Relaxed point defects in InP (F-43m)

Each is one defect in a periodic cell, named by the atoms that it adds and removes. Nearby atoms may have rearranged, and its site needn't be the most stable one. Unless it was free, the lattice is the bulk crystal's, which may come from another functional.

One interstitial H atom (HIn27P27, charge +1), loosely relaxed in r2SCAN:
55
Lattice="-8.8602 0 8.8602 0 8.8602 8.8602 -8.8602 8.8602 0" pbc="T T T"
In -5.927 5.915 0.016
In -0.169 3.167 3.114
In -5.864 8.795 3.074
P -4.418 4.415 4.412
P -10.321 10.304 4.412
P -7.403 7.348 4.464
In -5.926 0.033 5.925
In -2.943 2.958 5.895
In -11.822 5.919 5.909
In -5.886 5.89 5.9
In -2.946 8.821 5.9
In -8.848 8.857 5.933
In -5.889 11.792 5.937
P -7.417 4.452 7.36
P -10.369 7.41 7.387
P -4.429 7.363 7.383
P -7.379 10.331 7.395
P -13.289 10.375 7.384
P -10.321 13.273 7.374
In -5.865 3.094 8.812
In -2.949 5.891 8.841
In -8.859 5.958 8.834
In -0.122 8.798 8.816
In -2.992 11.794 8.834
In -11.833 8.892 8.877
In -5.903 8.851 8.856
In -8.859 11.812 8.868
H -15.278 9.461 9.378
P -16.123 10.175 10.217
P -10.348 4.432 10.271
P -13.293 7.378 10.349
P -7.385 7.387 10.337
P -10.337 10.341 10.345
P -4.443 10.334 10.333
P -7.39 13.285 10.344
P -13.27 13.311 10.367
P -10.371 16.21 10.357
In -11.814 5.908 11.801
In -5.888 5.954 11.809
In -8.861 8.868 11.811
In -2.985 8.857 11.799
In -11.805 11.811 11.822
In -5.918 11.813 11.812
In -8.866 14.755 11.817
P -10.323 7.361 13.276
P -13.267 10.332 13.316
P -7.394 10.34 13.29
P -16.186 13.292 13.299
P -10.351 13.296 13.3
P -13.3 16.269 13.319
In -8.873 11.813 14.752
In -17.713 14.767 14.767
P -10.361 10.337 16.22
P -16.258 16.239 16.246
P -13.304 13.309 16.25

One interstitial H atom (HIn27P27, charge -1), loosely relaxed in r2SCAN:
55
Lattice="-8.8602 0 8.8602 0 8.8602 8.8602 -8.8602 8.8602 0" pbc="T T T"
In -2.975 2.984 0.026
In -5.94 5.939 0.042
In -2.957 0.065 2.961
In -5.924 2.968 2.969
In -0.033 2.981 2.973
In -8.859 5.936 2.96
In -2.971 5.926 2.97
In -5.923 8.884 2.972
P -4.443 4.438 4.449
P -7.395 7.403 4.446
P -10.339 10.352 4.457
In -5.935 0.064 5.936
In -8.871 2.987 5.917
In -2.967 2.968 5.928
In -5.919 5.925 5.921
In -0.045 5.937 5.938
In -2.976 8.889 5.915
In -8.901 8.846 5.96
P -10.412 7.306 7.333
P -7.402 4.454 7.4
P -4.442 7.405 7.395
P -7.381 10.324 7.393
P -13.299 10.351 7.417
P -10.347 13.298 7.409
In -11.795 8.838 8.841
In -8.88 0.04 8.878
In -5.921 2.983 8.863
In -2.96 5.935 8.855
In -8.865 5.979 8.886
In -5.957 8.835 8.913
In -8.866 11.79 8.867
P -10.335 10.307 10.347
P -4.452 10.352 10.342
P -13.259 13.276 10.286
P -10.35 4.455 10.35
P -7.301 7.285 10.445
P -13.308 7.406 10.357
P -16.257 10.368 10.358
P -7.407 13.298 10.351
P -10.351 16.269 10.352
In -8.829 8.827 11.797
In -11.836 11.842 11.832
In -14.575 14.592 12.036
P -10.356 7.405 13.308
P -13.301 10.338 13.295
P -7.413 10.354 13.302
P -16.338 13.286 13.348
P -10.3 13.287 13.264
H -13.345 13.462 13.307
P -13.298 16.388 13.317
In -11.997 14.633 14.618
In -14.741 11.881 14.74
P -10.358 10.367 16.256
P -13.343 13.296 16.329
P -16.266 16.272 16.266

One interstitial H atom (HIn27P27, atomic moments summing to 0.5 μB), loosely relaxed in r2SCAN:
55
Lattice="-8.8602 0 8.8602 0 8.8602 8.8602 -8.8602 8.8602 0" pbc="T T T"
In -2.971 2.978 0.013
In -5.927 5.928 0.021
In -2.986 0.024 2.986
In -5.921 2.965 2.969
In -8.874 5.92 2.962
In -2.929 5.871 2.964
In -5.856 8.808 3.037
P -4.437 4.43 4.444
P -10.34 10.343 4.431
P -7.414 7.394 4.458
In -5.941 0.02 5.948
In -8.874 2.967 5.909
In -11.835 5.927 5.924
In -5.912 5.93 5.903
In -0.012 5.875 5.887
In -8.893 8.883 5.932
In -2.962 8.858 5.909
In -11.808 11.813 5.903
In -5.922 11.838 5.922
P -7.416 4.476 7.372
P -10.37 7.405 7.404
P -4.442 7.392 7.394
P -13.289 10.358 7.384
P -7.397 10.35 7.396
P -10.351 13.292 7.394
In -5.855 3.089 8.801
In -0.094 8.81 8.807
In -8.891 5.94 8.873
In -2.957 5.929 8.865
In -11.853 8.877 8.89
In -5.92 8.88 8.868
In -8.878 11.826 8.875
H -15.112 9.317 9.181
P -15.978 10.083 10.066
P -10.315 4.409 10.341
P -7.394 7.397 10.345
P -4.445 10.349 10.348
P -13.268 7.344 10.373
P -10.355 10.344 10.355
P -13.287 13.335 10.367
P -7.401 13.296 10.355
P -10.371 16.256 10.369
In -5.924 5.942 11.842
In -8.875 8.87 11.825
In -17.669 11.743 11.769
In -11.823 11.829 11.823
P -10.343 7.376 13.297
P -7.401 10.343 13.306
P -13.29 10.353 13.315
P -16.247 13.275 13.274
P -10.356 13.308 13.307
P -13.316 16.268 13.325
P -10.367 10.354 16.239
P -16.279 16.208 16.229
P -13.308 13.304 16.261

One interstitial F atom (FIn27P27, charge +1), loosely relaxed in r2SCAN:
55
Lattice="-8.8602 0 8.8602 0 8.8602 8.8602 -8.8602 8.8602 0" pbc="T T T"
F -7.326 9.513 2.465
In -2.928 0.024 2.937
In -8.821 5.906 2.948
In -5.903 2.938 2.964
In -3.013 5.918 2.97
In -5.568 8.463 3.353
P -10.274 10.339 4.391
P -4.426 4.387 4.464
P -7.347 7.214 4.59
In -5.896 0.012 5.892
In -2.979 8.842 5.92
In -8.819 8.868 5.896
In -11.755 11.788 5.897
In -5.961 11.823 5.888
In -5.88 5.753 6.065
P -4.419 7.347 7.424
P -10.325 7.392 7.353
P -13.238 10.305 7.371
P -7.364 10.324 7.389
P -10.312 13.279 7.386
P -7.414 4.317 7.502
In -3.042 11.843 8.823
In -5.971 14.765 8.837
In -8.875 5.937 8.856
In -5.902 8.847 8.873
In -11.761 8.866 8.861
In -14.598 11.814 8.879
In -8.844 11.806 8.856
In -11.752 14.774 8.883
P -16.558 10.625 10.062
P -10.472 4.526 10.267
P -13.306 7.376 10.283
P -7.388 7.374 10.34
P -10.309 10.326 10.345
P -4.43 10.334 10.334
P -7.372 13.269 10.343
P -10.279 16.27 10.343
P -13.228 13.308 10.378
In -9.022 3.165 11.783
In -5.894 5.93 11.81
In -8.855 8.85 11.827
In -11.757 11.81 11.819
P -10.368 7.382 13.283
P -7.389 10.333 13.298
P -13.271 10.371 13.309
P -16.26 13.313 13.255
P -10.32 13.311 13.294
P -13.273 16.267 13.272
In -8.875 5.915 14.748
In -8.868 11.817 14.754
In -11.821 14.787 14.751
P -10.435 10.39 16.18
P -13.345 13.325 16.194
P -16.261 16.264 16.21
In -8.989 8.865 17.551

One interstitial F atom (FIn64P64, charge -1), relaxed in r2SCAN:
129
Lattice="-11.8136 0 11.8136 0 11.8136 11.8136 -11.8136 11.8136 0" pbc="T T T"
In -5.905 5.906 0.021
In -8.865 8.866 0.023
In -2.957 0.001 2.957
P -4.426 4.43 4.426
P -7.384 7.384 4.429
P -10.34 10.341 4.427
P -13.29 13.292 4.431
In -5.903 0.029 5.903
In -5.905 5.908 5.905
In -0.021 5.906 5.905
In -14.745 8.866 5.902
In -8.862 8.865 5.904
In -11.814 11.818 5.913
In -8.863 14.749 5.905
In -14.766 14.771 5.913
P -7.383 4.431 7.384
P -10.337 7.385 7.383
P -4.429 7.385 7.384
P -13.287 10.347 7.388
P -7.383 10.338 7.384
P -16.233 13.297 7.39
P -10.346 13.288 7.389
P -13.294 16.236 7.39
In -8.864 0.03 8.864
In -14.746 5.907 8.862
In -8.862 5.908 8.862
In -11.816 8.865 8.862
In -5.905 8.865 8.862
In -0.024 8.866 8.865
In -14.785 11.798 8.88
In -8.863 11.817 8.863
In -5.905 14.75 8.862
In -17.718 14.769 8.863
In -11.801 14.782 8.88
In -14.766 17.721 8.863
P -10.34 4.43 10.34
P -13.287 7.39 10.345
P -7.383 7.385 10.338
P -16.28 10.302 10.301
P -10.341 10.341 10.341
P -4.428 10.342 10.34
P -19.191 13.297 10.348
P -13.292 13.288 10.333
P -7.389 13.289 10.346
P -16.239 16.241 10.342
P -10.309 16.273 10.309
P -13.295 19.193 10.348
In -11.81 0 11.809
In -14.771 2.96 11.81
In -11.815 5.918 11.815
In -14.784 8.883 11.797
In -8.862 8.865 11.816
In -17.701 11.799 11.796
In -11.821 11.821 11.821
In -5.914 11.818 11.814
In -20.668 14.771 11.814
In -14.762 14.761 11.82
In -8.881 14.783 11.8
In -17.718 17.721 11.816
In -11.8 17.703 11.8
In -14.767 20.672 11.815
P -13.29 4.433 13.29
P -16.236 7.39 13.293
P -10.345 7.39 13.288
P -19.192 10.347 13.294
P -13.29 10.331 13.291
P -7.388 10.348 13.287
P -22.149 13.292 13.29
P -16.248 13.288 13.289
P -10.333 13.288 13.292
P -4.431 13.293 13.29
P -19.192 16.236 13.287
P -13.291 16.247 13.291
P -7.389 16.236 13.294
P -16.233 19.193 13.287
P -10.347 19.193 13.294
P -13.29 22.153 13.29
In -8.863 5.906 14.745
In -5.903 8.867 14.744
In -11.81 2.96 14.77
In -14.766 5.918 14.765
In -17.719 8.865 14.765
In -11.797 8.882 14.784
In -20.667 11.818 14.766
In -14.761 11.821 14.76
In -8.879 11.799 14.785
In -17.701 14.783 14.78
In -11.82 14.762 14.761
In -5.913 14.771 14.766
In -14.782 17.703 14.781
In -8.863 17.721 14.765
In -11.815 20.671 14.766
P -13.293 7.39 16.236
P -16.24 10.341 16.24
P -19.192 13.288 16.235
P -13.289 13.288 16.248
P -7.389 13.297 16.234
P -22.148 16.246 16.246
P -10.341 16.241 16.24
P -19.196 19.199 16.165
P -13.286 19.193 16.233
P -16.245 22.152 16.246
P -10.301 10.303 16.28
P -16.273 16.274 16.273
In -14.765 8.865 17.718
In -17.718 11.818 17.718
In -11.797 11.799 17.701
In -14.781 14.783 17.7
In -8.863 14.769 17.718
In -11.815 17.721 17.717
In -17.795 17.801 17.794
In -20.591 20.597 17.804
P -13.294 10.347 19.193
P -16.235 13.289 19.192
P -10.347 13.297 19.192
P -19.198 16.173 19.197
P -13.287 16.236 19.191
P -22.229 19.199 19.2
F -19.197 19.213 19.199
P -16.166 19.199 19.195
P -19.198 22.238 19.197
In -20.602 17.799 20.601
In -17.806 20.595 20.589
In -14.767 11.818 20.667
In -11.815 14.771 20.667
P -13.29 13.292 22.149
P -16.246 16.247 22.148
P -22.148 22.151 22.148
P -19.2 19.198 22.23

One interstitial B atom (BIn27P27, charge +3), loosely relaxed in r2SCAN:
55
Lattice="-8.8602 0 8.8602 0 8.8602 8.8602 -8.8602 8.8602 0" pbc="T T T"
In -5.99 5.994 0.019
In -0.098 0.098 0.104
In -2.866 2.907 0.062
In -2.829 0.142 2.824
In -0.05 2.917 2.865
In -8.807 5.885 2.942
In -5.909 8.805 2.949
In -5.922 2.985 2.979
In -2.986 5.94 2.987
P -4.422 4.423 4.429
P -7.372 7.35 4.431
P -10.307 10.354 4.48
In -8.803 2.927 5.9
In -2.969 2.981 5.919
In -11.515 5.899 5.908
In -5.896 5.887 5.901
In -8.833 8.812 5.893
In -2.945 8.804 5.911
In -5.934 11.49 5.938
In -5.987 0.021 5.989
In -0.014 5.992 5.991
P -7.366 4.407 7.372
P -4.42 7.347 7.378
P -10.298 7.423 7.438
P -13.264 10.303 7.359
P -10.302 13.268 7.366
P -7.447 10.253 7.456
In -5.892 2.924 8.802
In -8.813 5.899 8.816
In -2.934 5.881 8.811
In -5.888 8.807 8.833
In -11.822 8.884 8.89
In -8.886 11.814 8.891
P -10.336 4.512 10.337
P -13.283 7.37 10.319
P -7.434 7.424 10.304
P -4.487 10.355 10.314
P -13.238 13.218 10.264
P -7.364 13.27 10.31
P -10.352 10.342 10.357
P -16.198 10.359 10.37
P -10.364 16.189 10.37
In -5.897 5.9 11.509
In -8.889 8.886 11.827
In -11.826 11.804 11.835
P -10.259 13.224 13.25
P -10.315 7.368 13.288
P -13.259 10.252 13.264
P -7.359 10.306 13.273
P -15.914 13.472 13.531
P -13.482 15.912 13.488
B -14.333 14.369 14.307
P -13.546 13.492 15.903
P -10.366 10.357 16.207
P -16.35 16.352 16.353

One interstitial B atom (BIn27P27, charge +1), relaxed in r2SCAN:
55
Lattice="-8.8602 0 8.8602 0 8.8602 8.8602 -8.8602 8.8602 0" pbc="T T T"
In -5.806 5.814 0.034
In -2.83 2.829 0.126
In -5.899 2.978 2.929
In -2.979 5.9 2.933
In -8.858 5.923 2.957
In -5.917 8.87 2.955
P -4.44 4.435 4.429
P -7.384 7.389 4.432
P -10.342 10.328 4.428
In -5.894 0.229 5.928
In -8.886 2.981 5.916
In -2.968 2.953 5.877
In -5.912 5.922 5.902
In -0.265 5.898 5.936
In -8.862 8.87 5.897
In -2.983 8.9 5.918
In -11.784 5.815 6.009
In -5.826 11.815 5.992
P -7.387 4.438 7.375
P -10.344 7.395 7.376
P -4.438 7.392 7.379
P -13.242 10.376 7.437
P -7.393 10.352 7.37
P -10.401 13.232 7.434
In -5.94 2.955 8.849
In -8.883 5.903 8.835
In -5.898 8.899 8.834
In -2.965 5.935 8.855
In -11.793 8.852 8.883
In -8.847 11.809 8.873
P -13.298 7.395 10.334
P -7.413 7.417 10.279
P -16.247 10.33 10.338
P -13.246 13.233 10.279
P -7.391 13.301 10.332
P -10.338 16.236 10.344
P -10.287 4.436 10.387
P -10.323 10.332 10.355
P -4.427 10.285 10.392
In -5.884 5.896 11.559
In -8.849 8.855 11.826
In -11.803 11.81 11.83
In -17.657 11.846 11.884
In -11.85 17.633 11.888
P -10.399 7.42 13.262
P -13.306 10.353 13.285
P -7.413 10.39 13.264
P -10.344 13.303 13.285
P -16.04 13.574 13.503
P -13.577 15.983 13.528
B -15.142 15.114 14.408
P -16.02 15.987 15.972
P -10.283 10.285 16.248
P -13.164 13.164 16.373
In -17.66 17.639 17.698

One interstitial B atom (BIn27P27, charge -1), loosely relaxed in r2SCAN:
55
Lattice="-8.8602 0 8.8602 0 8.8602 8.8602 -8.8602 8.8602 0" pbc="T T T"
In -5.926 5.95 0.152
In -2.907 5.814 2.921
In -8.852 5.893 2.969
P -4.428 4.406 4.444
P -7.375 7.371 4.442
P -10.343 10.29 4.425
In -5.916 0.179 5.906
In -11.679 5.949 5.896
In -5.902 5.899 5.918
In -0.17 5.935 5.901
In -8.863 8.861 5.912
In -5.915 11.738 5.902
In -11.801 11.777 5.891
P -7.375 4.405 7.391
P -10.281 7.377 7.432
P -4.425 7.377 7.389
P -13.252 10.349 7.424
P -7.38 10.313 7.395
P -10.368 13.256 7.399
In -8.898 5.818 8.907
In -11.802 8.831 8.876
In -5.884 8.876 8.884
In -14.786 11.776 8.875
In -8.841 11.82 8.855
In -11.811 14.764 8.861
P -7.432 7.396 10.275
P -16.249 10.29 10.337
P -10.336 10.343 10.341
P -13.274 13.256 10.303
P -10.321 4.311 10.354
P -13.242 7.377 10.401
P -4.397 10.29 10.368
P -7.382 13.257 10.382
P -10.329 16.216 10.352
In -5.911 5.934 11.641
In -8.867 8.842 11.809
In -14.762 8.862 11.817
In -11.821 11.821 11.834
In -5.869 11.771 11.806
In -11.872 17.625 11.893
In -17.564 11.894 11.977
P -10.401 7.396 13.245
P -13.279 10.314 13.298
P -7.423 10.365 13.257
P -10.304 13.261 13.3
P -15.99 13.636 13.541
P -13.532 16.071 13.488
B -14.816 14.911 14.731
In -11.79 8.878 14.793
In -8.875 11.775 14.808
P -13.643 13.706 15.907
P -16.048 16.069 16.011
P -10.308 10.292 16.285
In -12.011 11.953 17.523
In -17.657 17.629 17.674

One interstitial B atom (BIn27P27, charge -3), loosely relaxed in r2SCAN:
55
Lattice="-8.8602 0 8.8602 0 8.8602 8.8602 -8.8602 8.8602 0" pbc="T T T"
P -10.383 10.276 4.328
P -4.414 4.396 4.396
P -7.372 7.359 4.37
In -8.884 8.866 5.802
In -5.884 5.905 5.863
In -11.797 11.746 5.863
In -11.421 6.02 6.052
In -6.063 11.526 6.095
P -13.285 10.278 7.348
P -10.286 13.235 7.308
P -7.359 4.423 7.359
P -4.407 7.363 7.363
P -10.194 7.552 7.53
P -7.557 10.179 7.51
In -14.749 11.77 8.824
In -11.732 14.738 8.771
In -8.891 0.086 8.88
In -8.862 5.851 8.871
In -5.861 8.864 8.867
In -11.779 8.962 8.981
In -8.99 11.741 8.966
P -7.53 7.531 10.23
P -13.274 13.318 10.224
P -10.272 4.361 10.342
P -13.271 7.309 10.288
P -7.311 13.21 10.264
P -10.309 16.203 10.304
P -4.366 10.235 10.38
P -16.234 10.377 10.361
P -10.552 10.535 10.549
In -6.009 6.038 11.452
In -14.736 8.831 11.732
In -8.776 14.717 11.702
In -11.751 5.869 11.766
In -8.991 8.966 11.788
In -5.88 11.724 11.791
In -11.902 17.485 11.913
In -17.559 11.957 12.036
In -12.56 12.55 12.574
P -10.297 7.328 13.298
P -7.351 10.267 13.304
P -10.209 13.326 13.277
P -13.376 10.234 13.361
P -15.757 13.486 13.437
P -13.424 15.844 13.454
B -13.944 14.014 13.975
In -17.583 14.723 14.735
In -11.755 8.851 14.754
In -8.833 11.764 14.759
In -14.754 17.594 14.769
P -13.396 13.463 15.766
P -10.382 10.396 16.257
P -16.285 16.27 16.308
In -12.028 11.995 17.642
In -14.708 14.691 17.581

One interstitial B atom (BIn27P27, charge -2, atomic moments summing to 0.6 μB), loosely relaxed in r2SCAN:
55
Lattice="-8.8602 0 8.8602 0 8.8602 8.8602 -8.8602 8.8602 0" pbc="T T T"
In -0.038 0.068 0.041
P -10.337 10.319 4.34
P -4.404 4.407 4.397
P -7.371 7.358 4.392
In -8.873 8.872 5.821
In -5.88 5.897 5.871
In -11.783 11.77 5.864
In -11.456 6.02 6.032
In -6.052 11.469 6.064
P -13.273 10.285 7.333
P -10.295 13.258 7.327
P -7.355 4.416 7.358
P -4.407 7.358 7.371
P -10.223 7.548 7.51
P -7.557 10.199 7.532
In -8.849 5.876 8.842
In -14.735 11.769 8.811
In -11.741 14.749 8.804
In -5.852 8.87 8.862
In -11.778 8.981 8.978
In -8.984 11.78 8.978
P -7.515 7.532 10.235
P -13.295 13.318 10.24
P -10.283 4.379 10.303
P -13.267 7.323 10.285
P -4.356 10.295 10.331
P -16.21 10.356 10.344
P -7.324 13.251 10.286
P -10.332 16.228 10.331
P -10.546 10.548 10.542
In -6.017 6.029 11.477
In -14.745 8.808 11.746
In -8.799 14.745 11.727
In -11.762 5.872 11.761
In -8.983 8.983 11.777
In -5.868 11.761 11.776
In -11.924 17.539 11.946
In -17.55 11.921 11.957
In -12.553 12.526 12.564
P -10.288 7.326 13.274
P -13.359 10.211 13.349
P -7.33 10.278 13.278
P -10.226 13.325 13.293
P -15.82 13.438 13.461
P -13.467 15.791 13.489
B -13.961 13.932 14.01
In -11.761 8.81 14.744
In -8.808 11.77 14.734
In -17.61 14.741 14.751
In -14.753 17.608 14.761
P -13.418 13.405 15.866
P -10.344 10.354 16.208
P -16.292 16.284 16.296
In -11.924 11.91 17.581
In -14.744 14.734 17.605

One interstitial B atom (BIn27P27, atomic moments summing to 0.5 μB), loosely relaxed in r2SCAN:
55
Lattice="-8.8602 0 8.8602 0 8.8602 8.8602 -8.8602 8.8602 0" pbc="T T T"
In -2.869 2.867 0.09
In -5.896 2.976 2.924
In -2.984 5.899 2.919
In -8.86 5.909 2.955
P -4.432 4.43 4.434
P -7.383 7.384 4.433
P -10.333 10.336 4.424
In -5.879 0.258 5.942
In -8.893 2.978 5.919
In -2.946 2.958 5.892
In -5.908 5.919 5.907
In -0.254 5.88 5.94
In -8.869 8.866 5.906
In -2.968 8.888 5.929
In -5.855 11.811 5.962
P -7.384 4.431 7.384
P -10.355 7.381 7.367
P -4.422 7.375 7.394
P -7.382 10.33 7.38
P -13.217 10.393 7.46
P -10.381 13.216 7.464
In -8.898 5.9 8.834
In -5.887 8.889 8.849
In -5.925 2.961 8.869
In -11.781 8.839 8.895
In -8.835 11.771 8.901
In -11.799 14.786 8.88
P -13.31 7.38 10.32
P -7.402 7.392 10.273
P -16.251 10.339 10.346
P -13.215 13.219 10.298
P -7.386 13.296 10.331
P -10.296 4.425 10.382
P -10.294 10.285 10.385
P -4.415 10.287 10.393
P -10.324 16.256 10.355
In -5.879 5.879 11.57
In -14.77 8.866 11.807
In -11.777 11.773 11.844
In -8.808 8.804 11.867
In -17.627 11.888 11.914
In -11.867 17.614 11.921
P -10.405 7.394 13.272
P -13.297 10.33 13.295
P -7.406 10.4 13.271
P -10.345 13.299 13.29
P -16.031 13.574 13.512
P -13.614 16.028 13.507
B -15.272 15.253 14.276
In -11.836 14.718 14.807
P -16.043 16.033 15.932
P -10.286 10.29 16.262
P -13.202 13.193 16.336
In -14.732 14.718 17.699
In -17.625 17.622 17.677

One interstitial B atom (BIn27P27, charge +2, atomic moments summing to 0.5 μB), relaxed in r2SCAN:
55
Lattice="-8.8602 0 8.8602 0 8.8602 8.8602 -8.8602 8.8602 0" pbc="T T T"
In -5.805 5.812 0.038
In -8.862 8.86 0.035
In -2.836 2.832 0.122
In -5.906 2.987 2.939
In -2.988 5.898 2.942
In -8.842 5.903 2.977
In -5.897 8.846 2.978
In -11.785 8.859 2.958
In -8.851 11.805 2.967
P -4.439 4.429 4.431
P -7.378 7.378 4.44
P -10.325 10.327 4.471
In -5.905 0.257 5.914
In -8.878 2.987 5.91
In -2.977 2.964 5.894
In -5.909 5.91 5.908
In -0.274 5.902 5.926
In -8.84 8.846 5.921
In -2.989 8.878 5.913
In -11.781 5.814 6.012
In -5.816 11.797 6.004
P -7.386 4.43 7.377
P -10.346 7.39 7.384
P -4.438 7.381 7.38
P -13.241 10.364 7.437
P -7.388 10.35 7.38
P -10.387 13.232 7.434
In -5.926 2.964 8.84
In -8.874 5.899 8.829
In -2.973 5.919 8.846
In -5.904 8.878 8.829
In -11.791 8.847 8.888
In -8.846 11.802 8.88
P -13.294 7.39 10.333
P -7.423 7.417 10.281
P -13.246 13.231 10.29
P -7.39 13.299 10.328
P -10.33 16.203 10.348
P -10.293 4.445 10.383
P -16.207 10.327 10.353
P -10.329 10.333 10.351
P -4.448 10.287 10.384
In -5.891 5.9 11.546
In -8.861 8.857 11.816
In -11.8 11.802 11.833
P -7.427 10.391 13.25
P -10.399 7.418 13.253
P -13.299 10.35 13.29
P -10.351 13.299 13.289
P -16.023 13.578 13.518
P -13.575 16.002 13.51
B -15.153 15.158 14.385
P -16.028 16.001 15.962
P -10.293 10.287 16.229
P -13.162 13.163 16.375

One interstitial C atom (CIn27P27, charge +2), loosely relaxed in r2SCAN:
55
Lattice="-8.8602 0 8.8602 0 8.8602 8.8602 -8.8602 8.8602 0" pbc="T T T"
In -2.989 2.957 0.061
In -5.932 5.879 0.056
In -5.92 2.952 2.978
In -2.931 5.864 2.982
In -8.902 11.779 3.092
In -5.811 8.74 3.218
P -4.444 4.424 4.448
P -7.462 7.361 4.49
P -10.362 10.281 4.485
In -2.924 2.974 5.882
In -5.905 5.926 5.91
In -0.028 5.853 5.881
In -2.973 8.839 5.918
In -11.845 5.912 5.958
In -8.899 8.857 6.004
In -5.934 11.826 5.991
P -7.447 4.465 7.371
P -10.372 7.365 7.446
P -4.443 7.38 7.409
P -13.255 10.328 7.357
P -7.401 10.327 7.434
P -10.346 13.279 7.407
In -5.622 3.297 8.581
In -0.291 8.613 8.65
In -8.885 5.923 8.926
In -2.953 5.916 8.869
In -11.814 8.868 8.916
In -5.923 8.858 8.892
In -8.881 11.808 8.888
P -15.561 9.701 9.622
P -10.301 4.367 10.375
P -13.298 7.362 10.382
P -7.4 7.389 10.368
P -10.343 10.331 10.37
P -4.458 10.326 10.368
P -13.271 13.325 10.406
P -7.405 13.265 10.368
P -10.381 16.218 10.414
C -16.438 10.34 10.807
In -5.945 5.94 11.85
In -8.879 8.855 11.839
In -11.793 11.807 11.834
In -8.872 14.722 11.833
In -3.016 8.873 11.859
P -10.35 7.367 13.31
P -7.4 10.33 13.298
P -16.224 13.259 13.312
P -10.367 13.3 13.334
P -13.313 16.232 13.335
P -13.287 10.387 13.351
In -8.868 11.801 14.747
In -5.94 8.869 14.759
P -10.379 10.374 16.247
P -16.25 16.177 16.225
P -13.304 13.29 16.302

One interstitial C atom (CIn27P27, charge +4), loosely relaxed in r2SCAN:
55
Lattice="-8.8602 0 8.8602 0 8.8602 8.8602 -8.8602 8.8602 0" pbc="T T T"
In -0.083 0.085 0.086
In -2.757 2.8 0.116
In -6.01 6.018 0.052
In -2.733 0.218 2.726
In -0.135 2.794 2.745
In -5.907 2.992 2.973
In -8.801 5.885 2.956
In -2.984 5.933 2.981
In -5.889 8.801 2.962
P -4.412 4.421 4.419
P -7.357 7.346 4.427
P -10.295 10.344 4.485
In -8.791 2.939 5.874
In -2.97 2.99 5.911
In -11.493 5.933 5.95
In -5.888 5.878 5.893
In -8.816 8.79 5.891
In -2.955 8.795 5.886
In -6.003 0.06 6.006
In -0.046 6.015 6.012
In -5.972 11.459 5.979
P -7.354 4.399 7.359
P -4.416 7.341 7.362
P -13.247 10.308 7.357
P -10.303 13.26 7.369
P -10.281 7.445 7.465
P -7.474 10.233 7.482
In -5.873 2.94 8.794
In -8.791 5.894 8.794
In -2.947 5.879 8.804
In -5.885 8.785 8.815
In -11.814 8.904 8.906
In -8.899 11.81 8.907
P -10.325 4.514 10.317
P -13.269 7.373 10.319
P -7.458 7.444 10.284
P -16.165 10.335 10.345
P -4.486 10.349 10.291
P -13.256 13.246 10.279
P -7.366 13.264 10.314
P -10.377 10.373 10.385
P -10.349 16.172 10.355
In -5.943 5.932 11.497
In -8.9 8.902 11.817
In -11.853 11.836 11.857
P -7.35 10.309 13.25
P -10.312 7.365 13.269
P -13.275 10.273 13.282
P -10.275 13.248 13.263
P -15.807 13.554 13.628
P -13.601 15.775 13.612
C -14.376 14.352 14.377
P -13.627 13.561 15.816
P -10.34 10.333 16.165
P -16.344 16.353 16.347

One interstitial C atom (CIn27P27), loosely relaxed in r2SCAN:
55
Lattice="-8.8602 0 8.8602 0 8.8602 8.8602 -8.8602 8.8602 0" pbc="T T T"
In -2.876 2.876 0.082
In -5.901 2.982 2.918
In -3.001 5.9 2.91
In -8.846 5.894 2.968
P -4.431 4.421 4.436
P -7.376 7.382 4.442
P -10.32 10.345 4.434
In -8.896 2.982 5.914
In -2.949 2.956 5.9
In -5.905 5.909 5.912
In -8.86 8.866 5.92
In -2.974 8.876 5.926
In -5.856 0.303 5.963
In -0.304 5.847 5.968
P -7.382 4.422 7.385
P -10.364 7.38 7.355
P -4.416 7.36 7.401
P -7.369 10.334 7.381
P -13.193 10.392 7.487
P -10.383 13.179 7.497
In -8.907 5.901 8.817
In -5.889 8.876 8.843
In -5.92 2.958 8.869
In -11.759 8.83 8.919
In -8.821 11.741 8.931
In -11.796 14.77 8.883
P -13.323 7.379 10.312
P -7.394 7.366 10.26
P -13.181 13.18 10.297
P -7.381 13.303 10.324
P -10.304 4.433 10.374
P -10.254 10.24 10.423
P -16.241 10.346 10.361
P -4.423 10.29 10.383
P -10.319 16.239 10.363
In -5.852 5.844 11.52
In -14.757 8.863 11.819
In -8.762 8.746 11.913
In -11.746 11.74 11.856
In -17.622 11.944 11.918
In -11.872 17.642 11.908
P -10.417 7.368 13.28
P -13.297 10.334 13.31
P -7.398 10.408 13.277
P -10.351 13.303 13.295
P -13.744 15.989 13.532
P -15.961 13.697 13.582
C -15.375 15.351 14.166
In -14.711 11.843 14.827
In -11.874 14.749 14.773
P -16.015 15.995 15.793
P -10.295 10.29 16.253
P -13.198 13.217 16.34
In -14.767 14.753 17.658
In -17.639 17.649 17.677
